Relaxed crystal structures

Ca4Bi2O9 (P-3c1), relaxed in r2SCANh:
{"group": "P-3c1", "cell": {"a": 5.736, "c": 15.071}, "sites": [["Ca", "4d", "1/3", "2/3", 0.0225], ["Ca", "4d", "1/3", "2/3", 0.3074], ["Bi", "4c", 0, 0, 0.1453], ["O", "6f", 0.2676, 0, 0.25], ["O", "12g", 0.0382, 0.3415, 0.9122]]}

Bi2TiO5 (Cmc21), relaxed in r2SCANh:
{"group": "Cmc2_1", "cell": {"a": 15.965, "b": 5.581, "c": 5.568}, "sites": [["Bi", "8b", 0.169, 0.2037, 0], ["Ti", "4a", 0, 0.3072, 0.4485], ["O", "4a", 0, 0.4261, 0.7569], ["O", "8b", 0.0934, 0.1436, 0.3842], ["O", "8b", 0.2436, 0.0357, 0.7079]]}

Ca6SnO8 (Fm-3m), relaxed in r2SCANh:
{"group": "Fm-3m", "cell": {"a": 9.506}, "sites": [["Ca", "24d", 0, 0.25, 0.25], ["Sn", "4a", 0, 0, 0], ["O", "8c", 0.25, 0.25, 0.25], ["O", "24e", 0.2202, 0, 0]]}

Bi6MoO12 (R-3), relaxed in r2SCANh:
{"group": "R-3", "cell": {"a": 10.421, "c": 9.324}, "sites": [["Bi", "18f", 0.0474, 0.2366, 0.661], ["Mo", "3a", 0, 0, 0], ["O", "18f", 0.0415, 0.1682, 0.8835], ["O", "18f", 0.0397, 0.1978, 0.3851]]}

Bi6MoO12 (P21), relaxed in r2SCANh:
{"group": "P2_1", "cell": {"a": 12.827, "b": 5.586, "c": 8.741, "beta": 95.94}, "sites": [["Mo", "2a", 0.1272, 0.532, 0.0784], ["Bi", "2a", 0.9853, 0.5166, 0.6337], ["Bi", "2a", 0.1758, 0.0074, 0.7509], ["Bi", "2a", 0.2671, 0.5064, 0.5199], ["Bi", "2a", 0.3483, 0.0074, 0.2361], ["Bi", "2a", 0.4124, 0.496, 0.9458], ["Bi", "2a", 0.4495, -0.0019, 0.6307], ["O", "2a", 0.1356, 0.8424, 0.0985], ["O", "2a", 0.2519, 0.4202, 0.1478], ["O", "2a", 0.1037, 0.4568, 0.8797], ["O", "2a", 0.0341, 0.421, 0.1962], ["O", "2a", 0.0957, 0.2395, 0.5698], ["O", "2a", 0.1037, 0.7596, 0.5706], ["O", "2a", 0.3062, 0.2457, 0.7018], ["O", "2a", 0.3086, 0.7564, 0.7063], ["O", "2a", 0.395, 0.241, 0.4294], ["O", "2a", 0.3929, 0.7596, 0.4316], ["O", "2a", 0.4653, 0.228, 0.1362], ["O", "2a", 0.4627, 0.7666, 0.1317]]}
